Relaxed point defects in Mg2Ge2AlP5 (I-4)

Each is one defect in a periodic cell, named by the atoms that it adds and removes. Nearby atoms may have rearranged, and its site needn't be the most stable one. Unless it was free, the lattice is the bulk crystal's, which may come from another functional.

One interstitial P atom (Al16Ge32Mg32P81, charge +2, atomic moments summing to 0.5 μB), loosely relaxed in r2SCAN:
161
Lattice="11.3797 0 0 0 11.3797 0 2.8449 2.8449 26.8335" pbc="T T T"
Mg 11.304 11.363 0.015
P 7.044 7.187 1.247
P 7.153 1.468 1.316
P 4.088 4.174 1.297
P 4.082 9.877 1.347
P 1.433 1.517 1.37
P 9.759 4.221 1.407
P 1.441 7.172 1.372
P 9.787 9.826 1.395
Al 5.496 2.702 2.509
Al 8.033 5.457 2.492
Al 2.804 5.678 2.637
Al 5.611 8.533 2.575
Al 11.383 8.589 2.635
Al 8.494 11.402 2.645
Al 11.315 2.867 2.651
Al 2.766 11.374 2.66
P 4.25 1.333 3.931
P 10.046 1.342 3.938
P 6.772 4.069 3.894
P 1.299 4.357 3.946
P 4.329 7.034 3.905
P 6.901 10.088 3.861
P 1.314 10.029 3.974
P 8.642 6.524 4.521
P 10.51 7.518 4.614
Ge 5.563 5.554 5.2
Mg 2.834 2.873 5.332
Mg 8.557 2.869 5.279
Mg 2.868 8.546 5.325
Ge 5.652 11.438 5.293
Ge 11.403 11.419 5.34
Mg 8.448 9.015 5.418
Ge 11.643 5.669 5.561
P 7.379 6.731 6.309
P 7.118 1.304 6.649
P 1.448 1.285 6.705
P 10.107 4.334 6.693
P 4.343 4.357 6.736
P 4.343 10.095 6.653
P 10.065 10.197 6.809
P 1.622 6.959 6.861
Mg 5.807 8.538 7.944
Ge 2.906 11.368 8.012
Mg 5.761 2.805 8.104
Ge 8.701 5.584 8.065
Ge 3.022 5.664 8.138
Mg 11.456 8.516 8.08
Ge 8.563 11.465 8.051
Mg 11.485 2.815 8.16
P 7.347 9.929 9.325
P 4.15 1.391 9.39
P 9.821 1.444 9.437
P 1.704 4.274 9.44
P 7.336 4.268 9.395
P 4.313 7.106 9.399
P 9.851 7.095 9.378
P 1.683 9.944 9.376
Ge 2.971 8.542 10.721
Ge 8.585 8.524 10.742
Mg 5.756 11.347 10.717
Mg 11.445 11.356 10.719
Ge 2.912 2.808 10.774
Ge 8.585 2.859 10.794
Mg 5.793 5.666 10.826
Mg 11.457 5.683 10.757
P 1.509 7.284 12.047
P 1.452 1.569 12.084
P 7.149 1.575 12.083
P 4.325 4.078 12.1
P 10.014 4.122 12.106
P 7.186 7.285 12.12
P 4.337 9.808 12.096
P 10.016 9.789 12.06
Ge 11.423 2.835 13.447
Mg 2.883 5.675 13.433
Ge 11.446 8.533 13.414
Mg 2.879 11.374 13.444
Mg 8.58 11.362 13.435
Ge 5.729 2.82 13.458
Mg 8.582 5.683 13.48
Ge 5.737 8.537 13.452
P 6.975 4.256 14.79
P 12.674 4.263 14.783
P 4.46 7.11 14.77
P 10.179 7.123 14.767
P 6.978 9.964 14.791
P 12.671 9.957 14.779
P 4.455 12.796 14.792
P 10.146 12.8 14.777
Mg 2.865 2.834 16.141
Mg 8.556 2.831 16.14
Ge 5.703 5.682 16.131
Ge 11.407 5.685 16.13
Mg 2.866 8.522 16.127
Mg 8.564 8.524 16.117
Ge 5.706 11.373 16.144
Ge 11.394 11.369 16.13
P 4.263 4.444 17.474
P 9.956 4.448 17.465
P 7.139 6.937 17.457
P 12.827 6.938 17.472
P 4.26 10.126 17.474
P 9.948 10.131 17.468
P 7.13 12.629 17.479
P 12.818 12.624 17.469
Mg 5.679 2.833 18.777
Mg 11.369 2.831 18.767
Ge 8.532 5.684 18.844
Mg 5.687 8.516 18.766
Mg 11.369 8.521 18.766
Ge 2.837 11.369 18.846
Ge 8.529 11.371 18.849
Ge 2.843 5.683 18.85
P 7.227 4.246 20.15
P 12.916 4.24 20.146
P 12.908 9.932 20.149
P 4.118 7.137 20.16
P 9.805 7.137 20.158
P 7.224 9.93 20.152
P 4.11 12.825 20.159
P 9.805 12.826 20.16
Ge 2.812 2.841 21.498
Ge 8.502 2.84 21.498
Mg 5.663 5.679 21.523
Mg 11.345 5.672 21.512
Ge 2.806 8.527 21.493
Ge 8.498 8.524 21.5
Mg 5.661 11.369 21.516
Mg 11.348 11.37 21.524
P 4.164 4.153 22.879
P 9.853 4.152 22.884
P 7.13 7.225 22.89
P 12.818 7.216 22.867
P 4.15 9.848 22.866
P 9.843 9.842 22.881
P 7.133 12.916 22.878
P 12.821 12.92 22.878
Al 2.788 5.679 24.118
Al 8.483 5.677 24.125
Al 2.794 11.381 24.119
Al 8.479 11.375 24.122
Al 5.637 2.836 24.187
Al 11.334 2.844 24.191
Al 5.61 8.528 24.172
Al 11.333 8.526 24.168
P 6.978 4.355 25.445
P 4.254 7.019 25.442
P 9.987 7.011 25.43
P 12.684 10.037 25.432
P 6.932 10.069 25.415
P 9.989 12.693 25.439
P 12.683 4.358 25.464
P 4.263 12.719 25.452
Mg 8.403 8.507 26.699
Ge 5.594 5.674 26.779
Ge 11.318 5.69 26.803
Mg 14.142 8.527 26.824
Ge 11.33 11.349 26.785
Ge 5.599 11.382 26.804
Mg 8.469 14.188 26.785

One interstitial Mg atom (Al16Ge32Mg33P80, charge +1, atomic moments summing to 0.3 μB), relaxed in r2SCAN:
161
Lattice="11.3797 0 0 0 11.3797 0 2.8449 2.8449 26.8335" pbc="T T T"
P 9.889 4.162 1.309
P 7.186 7.218 1.312
P 1.533 1.494 1.356
P 7.218 1.497 1.353
P 4.19 4.192 1.356
P 1.504 7.19 1.356
P 4.159 9.887 1.355
P 9.854 9.884 1.353
Al 8.537 5.689 2.468
Al 5.67 2.8 2.587
Al 11.394 2.834 2.6
Al 2.847 5.691 2.641
Al 5.679 8.548 2.6
Al 11.402 8.581 2.587
Al 2.846 11.381 2.676
Al 8.536 11.381 2.66
P 10.09 1.343 3.908
P 4.378 1.359 3.928
P 1.344 4.311 3.889
P 7.005 4.329 3.895
P 4.35 7.07 3.889
P 10.067 7.051 3.894
P 1.316 10.022 3.928
P 6.985 10.037 3.909
Mg 8.533 2.694 5.306
Mg 2.85 2.835 5.282
Ge 5.578 5.698 5.316
Mg 8.536 5.69 5.278
Ge 11.494 5.682 5.315
Mg 2.845 8.546 5.281
Mg 8.541 8.686 5.308
Ge 5.675 11.376 5.317
Ge 11.398 11.383 5.318
P 1.415 1.299 6.661
P 7.061 1.271 6.7
P 4.261 4.37 6.692
P 9.98 4.379 6.733
P 1.43 7.012 6.689
P 7.094 7.001 6.734
P 4.279 10.081 6.662
P 10.01 10.111 6.703
Ge 2.843 5.691 8.011
Ge 2.846 11.38 7.99
Ge 8.533 11.38 8.014
Mg 5.681 2.842 8.093
Mg 11.414 2.786 8.113
Mg 11.392 8.539 8.091
Mg 5.657 8.591 8.113
Ge 8.539 5.691 8.19
P 4.087 1.403 9.381
P 9.772 1.411 9.393
P 1.59 4.284 9.381
P 4.102 7.095 9.382
P 1.605 9.977 9.381
P 7.298 9.967 9.394
P 7.25 4.261 9.454
P 9.826 7.12 9.457
Ge 2.841 2.84 10.735
Ge 2.85 8.54 10.733
Mg 5.692 11.385 10.74
Mg 11.379 11.374 10.74
Ge 8.539 2.831 10.777
Mg 5.666 5.707 10.787
Mg 11.408 5.672 10.789
Ge 8.532 8.549 10.777
P 1.417 1.582 12.074
P 7.108 1.574 12.098
P 4.258 4.093 12.088
P 9.96 4.099 12.101
P 1.435 7.288 12.088
P 7.111 7.28 12.101
P 4.274 9.797 12.074
P 9.964 9.804 12.098
Ge 5.684 2.84 13.441
Ge 11.387 2.838 13.442
Mg 2.844 5.69 13.443
Ge 5.683 8.541 13.442
Ge 11.386 8.537 13.442
Mg 2.844 11.379 13.429
Mg 8.535 5.689 13.452
Mg 8.535 11.379 13.46
P 6.941 4.264 14.779
P 12.64 4.265 14.78
P 4.429 7.114 14.78
P 10.128 7.114 14.781
P 6.943 9.954 14.786
P 12.643 9.959 14.78
P 4.426 12.8 14.781
P 10.128 12.806 14.787
Mg 2.845 2.844 16.132
Mg 8.534 2.847 16.129
Ge 5.69 5.692 16.131
Ge 11.384 5.689 16.132
Mg 2.846 8.536 16.132
Mg 8.537 8.534 16.128
Ge 5.688 11.381 16.133
Ge 11.385 11.38 16.133
P 4.258 4.442 17.467
P 9.946 4.442 17.467
P 7.128 6.939 17.468
P 12.817 6.938 17.469
P 4.257 10.131 17.472
P 9.948 10.131 17.466
P 7.124 12.63 17.468
P 12.815 12.629 17.474
Mg 5.691 2.846 18.771
Mg 11.379 2.846 18.772
Ge 2.848 5.689 18.843
Ge 8.537 5.69 18.844
Mg 5.693 8.534 18.77
Mg 11.381 8.534 18.768
Ge 2.846 11.378 18.846
Ge 8.535 11.379 18.841
P 7.248 4.244 20.153
P 12.939 4.244 20.153
P 4.135 7.137 20.153
P 9.824 7.139 20.153
P 7.248 9.933 20.152
P 12.936 9.93 20.154
P 4.135 12.827 20.154
P 9.821 12.826 20.153
Ge 2.849 2.847 21.5
Ge 8.535 2.845 21.5
Mg 5.691 5.69 21.517
Mg 11.383 5.693 21.515
Ge 2.849 8.536 21.501
Ge 8.536 8.536 21.501
Mg 5.693 11.381 21.516
Mg 11.38 11.379 21.515
P 4.209 4.157 22.879
P 9.895 4.161 22.871
P 7.176 7.223 22.876
P 12.868 7.224 22.878
P 4.209 9.849 22.876
P 9.895 9.849 22.878
P 7.174 12.914 22.879
P 12.868 12.91 22.872
Al 2.849 5.689 24.125
Al 8.532 5.687 24.123
Al 2.851 11.384 24.124
Al 8.533 11.382 24.125
Al 5.692 2.845 24.189
Al 11.381 2.845 24.169
Al 5.691 8.535 24.181
Al 11.381 8.535 24.179
P 12.732 4.35 25.432
P 7.043 4.36 25.448
P 4.35 7.014 25.438
P 10.032 7.016 25.435
P 7.033 10.056 25.439
P 12.73 10.055 25.435
P 4.339 12.712 25.447
P 10.029 12.72 25.433
Mg 2.85 2.85 26.815
Ge 5.698 5.691 26.81
Ge 11.377 5.674 26.782
Mg 2.86 8.541 26.782
Mg 8.524 8.53 26.784
Ge 5.684 11.38 26.809
Ge 11.384 11.397 26.782
Mg 8.532 14.221 26.815

One interstitial Al atom (Al17Ge32Mg32P80, charge +3), relaxed in r2SCAN:
161
Lattice="11.3797 0 0 0 11.3797 0 2.8449 2.8449 26.8335" pbc="T T T"
P 4.171 4.194 1.349
P 1.521 1.497 1.36
P 7.211 1.5 1.359
P 9.864 4.181 1.363
P 1.52 7.188 1.35
P 7.207 7.202 1.362
P 4.167 9.885 1.36
P 9.858 9.885 1.36
Al 5.684 2.844 2.589
Al 11.383 2.834 2.607
Al 2.846 5.69 2.643
Al 8.535 5.691 2.638
Al 5.686 8.549 2.605
Al 11.386 8.538 2.588
Al 2.845 11.381 2.661
Al 8.535 11.382 2.657
P 10.078 1.34 3.936
P 4.371 1.374 3.925
P 1.327 4.323 3.919
P 7.006 4.328 3.904
P 4.364 7.059 3.918
P 10.064 7.055 3.902
P 1.32 10.006 3.925
P 6.995 10.04 3.937
Mg 8.524 2.827 5.23
Ge 5.676 5.677 5.238
Ge 11.392 5.704 5.237
Mg 8.549 8.556 5.233
Mg 2.844 2.841 5.282
Mg 2.848 8.54 5.281
Ge 5.681 11.408 5.291
Ge 11.393 11.353 5.292
P 10.016 4.38 6.602
P 7.055 7.002 6.6
P 1.399 1.269 6.659
P 7.087 1.322 6.673
P 4.314 4.407 6.655
P 1.378 6.972 6.652
P 4.295 10.111 6.659
P 9.986 10.062 6.677
Ge 8.535 5.692 7.763
Ge 2.847 5.693 7.925
Ge 8.536 11.383 7.931
Mg 11.398 2.834 8.017
Mg 5.676 8.548 8.017
Ge 2.847 11.38 7.973
Mg 5.619 2.818 8.053
Mg 11.455 8.561 8.053
P 9.819 1.377 9.319
P 1.636 4.249 9.305
P 4.058 7.136 9.307
P 7.254 10.007 9.318
P 4.089 1.386 9.401
P 7.344 4.311 9.37
P 9.729 7.07 9.372
P 1.603 9.996 9.4
Ge 8.54 2.687 10.701
Ge 2.853 2.852 10.708
Mg 5.525 5.712 10.677
Mg 11.547 5.668 10.679
Ge 2.838 8.531 10.708
Ge 8.527 8.694 10.701
Mg 5.681 11.365 10.734
Mg 11.391 11.397 10.735
Al 8.536 5.69 10.847
P 9.903 4.121 12.011
P 7.167 7.259 12.01
P 1.387 1.645 12.064
P 7.094 1.559 12.095
P 4.267 4.097 12.078
P 1.424 7.286 12.077
P 4.304 9.738 12.063
P 9.975 9.822 12.094
Ge 5.677 2.839 13.444
Mg 2.846 5.692 13.432
Ge 11.394 8.543 13.444
Mg 2.844 11.38 13.394
Ge 11.448 2.858 13.537
Ge 5.624 8.521 13.533
Mg 8.535 11.38 13.472
Mg 8.535 5.69 13.714
P 6.904 4.236 14.827
P 12.659 4.311 14.818
P 4.414 7.072 14.818
P 10.164 7.147 14.825
P 6.956 9.93 14.789
P 12.643 9.982 14.758
P 4.425 12.78 14.757
P 10.113 12.83 14.791
Mg 2.826 8.556 16.15
Ge 5.681 11.372 16.148
Mg 2.866 2.826 16.151
Mg 8.532 2.845 16.191
Ge 5.675 5.672 16.207
Ge 11.399 5.713 16.205
Mg 8.536 8.536 16.191
Ge 11.394 11.393 16.152
P 4.238 4.428 17.509
P 9.945 4.455 17.488
P 7.129 6.926 17.494
P 12.837 6.954 17.511
P 4.25 10.129 17.475
P 9.95 10.148 17.471
P 7.123 12.611 17.475
P 12.827 12.632 17.481
Mg 5.691 2.828 18.805
Mg 11.384 2.845 18.798
Mg 5.686 8.535 18.798
Mg 11.38 8.552 18.805
Ge 2.844 5.687 18.906
Ge 8.537 5.687 18.896
Ge 2.847 11.376 18.879
Ge 8.536 11.376 18.88
P 7.244 4.232 20.171
P 12.929 4.237 20.183
P 4.14 7.139 20.18
P 9.825 7.147 20.17
P 7.249 9.926 20.167
P 12.941 9.933 20.177
P 4.129 12.824 20.175
P 9.82 12.832 20.165
Ge 2.844 2.842 21.537
Ge 8.536 2.843 21.535
Ge 2.847 8.534 21.537
Ge 8.534 8.535 21.535
Mg 5.69 11.375 21.546
Mg 11.377 11.382 21.545
Mg 5.693 5.686 21.553
Mg 11.376 5.694 21.552
P 4.206 4.155 22.895
P 9.894 4.159 22.896
P 7.174 7.223 22.897
P 12.862 7.225 22.897
P 4.205 9.848 22.898
P 9.894 9.849 22.893
P 7.173 12.91 22.892
P 12.861 12.91 22.896
Al 2.844 5.69 24.146
Al 8.535 11.382 24.148
Al 5.691 2.844 24.206
Al 11.38 2.847 24.206
Al 8.536 5.692 24.152
Al 5.689 8.535 24.208
Al 11.378 8.538 24.207
Al 2.844 11.38 24.152
P 7.039 4.362 25.456
P 12.73 4.362 25.454
P 4.34 7.015 25.455
P 10.034 7.02 25.459
P 7.04 10.053 25.455
P 12.727 10.051 25.46
P 4.342 12.71 25.457
P 10.03 12.711 25.455
Mg 2.845 2.846 26.818
Mg 8.535 2.845 26.819
Ge 5.689 5.689 26.813
Ge 11.382 5.687 26.814
Mg 2.844 8.53 26.818
Mg 8.538 8.542 26.818
Ge 5.692 11.381 26.812
Ge 11.38 11.385 26.814

One interstitial Al atom (Al17Ge32Mg32P80, charge +2, atomic moments summing to 0.5 μB), relaxed in r2SCAN:
161
Lattice="11.3797 0 0 0 11.3797 0 2.8449 2.8449 26.8335" pbc="T T T"
P 4.173 4.192 1.349
P 1.518 7.19 1.349
P 1.522 1.497 1.357
P 7.21 1.501 1.358
P 9.864 4.186 1.359
P 7.208 7.198 1.359
P 4.168 9.886 1.358
P 9.861 9.883 1.358
Al 5.685 2.845 2.596
Al 11.383 2.838 2.604
Al 2.845 5.691 2.642
Al 8.535 5.691 2.645
Al 5.688 8.546 2.605
Al 11.386 8.539 2.597
Al 2.845 11.382 2.665
Al 8.536 11.382 2.656
P 10.075 1.347 3.925
P 4.372 1.371 3.927
P 1.328 4.324 3.91
P 7.002 4.332 3.908
P 4.363 7.058 3.91
P 10.068 7.051 3.906
P 1.321 10.011 3.928
P 6.998 10.036 3.926
Mg 8.523 2.826 5.237
Ge 5.672 5.685 5.247
Ge 11.397 5.697 5.247
Mg 8.55 8.557 5.237
Mg 2.839 2.841 5.283
Mg 2.853 8.54 5.284
Ge 5.685 11.396 5.293
Ge 11.388 11.368 5.292
P 4.304 4.407 6.648
P 10.016 4.374 6.594
P 1.389 6.971 6.647
P 7.055 7.007 6.592
P 1.395 1.276 6.663
P 7.092 1.304 6.665
P 4.298 10.104 6.662
P 9.983 10.078 6.664
Ge 8.535 5.691 7.772
Ge 2.848 5.69 7.939
Mg 5.631 2.815 8.027
Mg 11.389 2.838 8.036
Mg 5.684 8.542 8.036
Mg 11.441 8.564 8.026
Ge 2.846 11.38 7.976
Ge 8.539 11.382 7.956
P 9.807 1.39 9.346
P 1.628 4.257 9.324
P 7.323 4.275 9.339
P 4.065 7.126 9.325
P 9.748 7.107 9.339
P 7.264 9.995 9.341
P 4.095 1.395 9.384
P 1.595 9.986 9.382
Ge 8.526 2.711 10.737
Ge 2.852 2.843 10.713
Mg 5.549 5.69 10.688
Mg 11.523 5.692 10.687
Ge 2.839 8.54 10.712
Ge 8.541 8.673 10.734
Mg 5.678 11.368 10.732
Mg 11.394 11.393 10.732
Al 8.536 5.691 10.789
P 9.899 4.162 12.047
P 7.172 7.22 12.045
P 7.088 1.542 12.116
P 1.411 1.615 12.06
P 4.262 4.09 12.082
P 1.429 7.292 12.081
P 4.279 9.766 12.06
P 9.981 9.838 12.114
Mg 2.843 5.69 13.435
Mg 2.844 11.38 13.409
Ge 5.675 2.834 13.453
Ge 11.422 2.838 13.491
Ge 5.649 8.542 13.489
Ge 11.395 8.547 13.451
Mg 8.535 11.38 13.498
Mg 8.534 5.691 13.685
P 6.914 4.229 14.833
P 12.647 4.291 14.797
P 4.421 7.091 14.794
P 10.156 7.153 14.832
P 6.944 9.943 14.803
P 12.654 9.97 14.777
P 4.414 12.789 14.776
P 10.127 12.815 14.804
Mg 2.847 2.838 16.149
Mg 2.844 8.544 16.149
Mg 8.539 2.833 16.184
Ge 5.674 5.682 16.177
Ge 11.4 5.705 16.18
Mg 8.53 8.546 16.184
Ge 5.683 11.385 16.151
Ge 11.392 11.378 16.155
P 4.245 4.433 17.499
P 9.949 4.451 17.483
P 7.124 6.928 17.487
P 12.83 6.949 17.504
P 4.253 10.137 17.482
P 9.95 10.139 17.488
P 7.122 12.619 17.491
P 12.822 12.625 17.487
Mg 5.691 2.839 18.804
Mg 11.385 2.845 18.792
Mg 5.685 8.534 18.792
Mg 11.38 8.54 18.804
Ge 2.846 5.686 18.888
Ge 8.536 5.686 18.88
Ge 2.846 11.376 18.88
Ge 8.535 11.376 18.88
P 7.247 4.24 20.175
P 12.932 4.241 20.18
P 4.137 7.136 20.178
P 9.822 7.137 20.173
P 7.245 9.925 20.17
P 12.936 9.932 20.179
P 4.134 12.825 20.176
P 9.824 12.831 20.168
Ge 2.842 2.841 21.53
Ge 8.535 2.842 21.528
Mg 11.377 5.69 21.55
Ge 2.848 8.535 21.53
Ge 8.535 8.534 21.529
Mg 5.691 11.376 21.545
Mg 11.378 11.382 21.544
Mg 5.692 5.689 21.55
P 4.203 4.155 22.894
P 9.891 4.157 22.897
P 7.177 7.224 22.898
P 12.865 7.225 22.895
P 4.206 9.846 22.899
P 9.894 9.847 22.894
P 7.173 12.912 22.894
P 12.86 12.913 22.898
Al 2.845 5.691 24.146
Al 2.845 11.381 24.148
Al 8.535 11.381 24.146
Al 5.688 2.845 24.204
Al 11.377 2.847 24.207
Al 8.536 5.692 24.151
Al 5.692 8.535 24.208
Al 11.381 8.538 24.204
P 7.039 4.36 25.454
P 12.73 4.362 25.454
P 4.341 7.017 25.455
P 10.034 7.021 25.458
P 7.041 10.055 25.456
P 12.729 10.052 25.458
P 4.34 12.71 25.456
P 10.029 12.709 25.457
Mg 2.845 2.847 26.82
Mg 8.535 2.846 26.821
Ge 5.691 5.688 26.813
Ge 11.381 5.689 26.815
Mg 2.844 8.532 26.818
Mg 8.538 8.54 26.819
Ge 5.691 11.383 26.814
Ge 11.381 11.384 26.815

One interstitial Ge atom (Al16Ge33Mg32P80, charge +4), loosely relaxed in r2SCAN:
161
Lattice="11.3797 0 0 0 11.3797 0 2.8449 2.8449 26.8335" pbc="T T T"
P 4.173 4.192 1.34
P 1.518 7.189 1.341
P 1.525 1.494 1.352
P 7.21 1.499 1.351
P 9.863 4.182 1.355
P 7.208 7.198 1.355
P 4.165 9.887 1.352
P 9.86 9.883 1.351
Al 5.682 2.841 2.584
Al 11.387 2.832 2.597
Al 2.846 5.691 2.632
Al 8.536 5.69 2.635
Al 5.685 8.549 2.595
Al 11.387 8.541 2.583
Al 8.535 11.381 2.648
Al 2.845 11.381 2.661
P 10.078 1.341 3.924
P 4.373 1.373 3.923
P 1.331 4.322 3.905
P 7.005 4.327 3.895
P 4.361 7.06 3.903
P 10.066 7.054 3.895
P 1.319 10.007 3.922
P 6.995 10.038 3.923
Mg 8.526 2.826 5.22
Ge 5.671 5.679 5.223
Ge 11.399 5.702 5.224
Mg 8.546 8.555 5.221
Mg 2.841 2.839 5.277
Mg 2.851 8.542 5.276
Ge 5.685 11.404 5.287
Ge 11.39 11.355 5.288
P 4.312 4.416 6.646
P 10.028 4.377 6.587
P 1.381 6.964 6.644
P 7.045 7.001 6.585
P 1.395 1.269 6.656
P 7.098 1.319 6.665
P 4.298 10.111 6.655
P 9.975 10.063 6.666
Ge 8.537 5.69 7.725
Ge 2.847 5.693 7.927
Ge 8.536 11.381 7.937
Mg 5.601 2.803 8.021
Mg 11.396 2.83 8.022
Mg 5.677 8.549 8.019
Mg 11.473 8.577 8.021
Ge 2.849 11.381 7.969
P 9.828 1.361 9.324
P 1.633 4.251 9.305
P 7.375 4.282 9.349
P 4.061 7.134 9.307
P 9.697 7.103 9.345
P 7.242 10.021 9.321
P 4.088 1.391 9.395
P 1.605 9.992 9.393
Ge 8.556 2.651 10.729
Ge 2.854 2.855 10.706
Mg 5.528 5.706 10.672
Mg 11.543 5.678 10.67
Ge 2.836 8.529 10.706
Ge 8.512 8.731 10.725
Mg 5.673 11.377 10.736
Mg 11.4 11.384 10.737
Ge 8.538 5.692 10.855
P 9.944 4.087 12.033
P 7.128 7.295 12.031
P 7.091 1.544 12.117
P 1.4 1.635 12.059
P 4.27 4.094 12.077
P 1.419 7.289 12.077
P 4.293 9.747 12.059
P 9.978 9.836 12.115
Mg 2.845 5.692 13.428
Mg 2.844 11.38 13.41
Ge 5.672 2.836 13.451
Ge 11.396 8.545 13.451
Mg 8.535 11.38 13.502
Ge 11.475 2.824 13.563
Ge 5.597 8.559 13.563
Mg 8.534 5.689 13.688
P 6.904 4.242 14.822
P 12.667 4.307 14.825
P 4.403 7.077 14.825
P 10.162 7.14 14.821
P 6.94 9.948 14.815
P 12.651 9.975 14.772
P 4.416 12.786 14.771
P 10.13 12.814 14.814
Mg 2.863 2.83 16.168
Mg 8.537 2.846 16.184
Ge 5.674 5.677 16.206
Ge 11.399 5.709 16.203
Mg 8.532 8.536 16.186
Mg 2.825 8.552 16.168
Ge 5.669 11.386 16.17
Ge 11.405 11.381 16.171
P 4.242 4.43 17.516
P 9.946 4.455 17.49
P 7.128 6.927 17.495
P 12.83 6.952 17.52
P 4.242 10.135 17.492
P 9.952 10.142 17.48
P 7.124 12.62 17.484
P 12.831 12.627 17.497
Mg 5.692 2.834 18.814
Mg 11.379 2.845 18.802
Mg 5.69 8.537 18.801
Mg 11.378 8.547 18.815
Ge 2.845 5.687 18.909
Ge 8.535 5.686 18.895
Ge 2.847 11.378 18.901
Ge 8.535 11.376 18.883
P 7.248 4.232 20.177
P 12.933 4.233 20.186
P 4.137 7.144 20.182
P 9.821 7.145 20.174
P 7.247 9.929 20.173
P 12.938 9.931 20.186
P 4.132 12.829 20.185
P 9.822 12.828 20.17
Ge 2.843 2.842 21.545
Ge 8.54 2.843 21.537
Mg 5.696 5.687 21.55
Mg 11.375 5.694 21.549
Ge 2.848 8.535 21.543
Ge 8.531 8.535 21.537
Mg 5.69 11.376 21.551
Mg 11.376 11.382 21.551
P 4.206 4.161 22.894
P 9.897 4.159 22.894
P 7.172 7.223 22.896
P 12.863 7.221 22.893
P 9.892 9.85 22.892
P 4.206 9.85 22.899
P 7.175 12.909 22.891
P 12.86 12.908 22.898
Al 2.843 5.691 24.147
Al 8.536 5.692 24.149
Al 8.536 11.382 24.149
Al 5.693 2.845 24.203
Al 11.38 2.847 24.207
Al 5.688 8.535 24.209
Al 11.377 8.536 24.202
Al 2.844 11.379 24.153
P 7.04 4.361 25.451
P 12.73 4.362 25.453
P 4.339 7.017 25.453
P 10.033 7.02 25.453
P 12.726 10.048 25.454
P 7.041 10.053 25.453
P 4.341 12.712 25.453
P 10.031 12.71 25.455
Mg 2.846 2.848 26.817
Mg 8.534 2.844 26.817
Ge 5.689 5.688 26.808
Ge 11.38 5.689 26.811
Mg 2.843 8.53 26.816
Mg 8.539 8.541 26.815
Ge 5.691 11.383 26.808
Ge 11.381 11.382 26.811
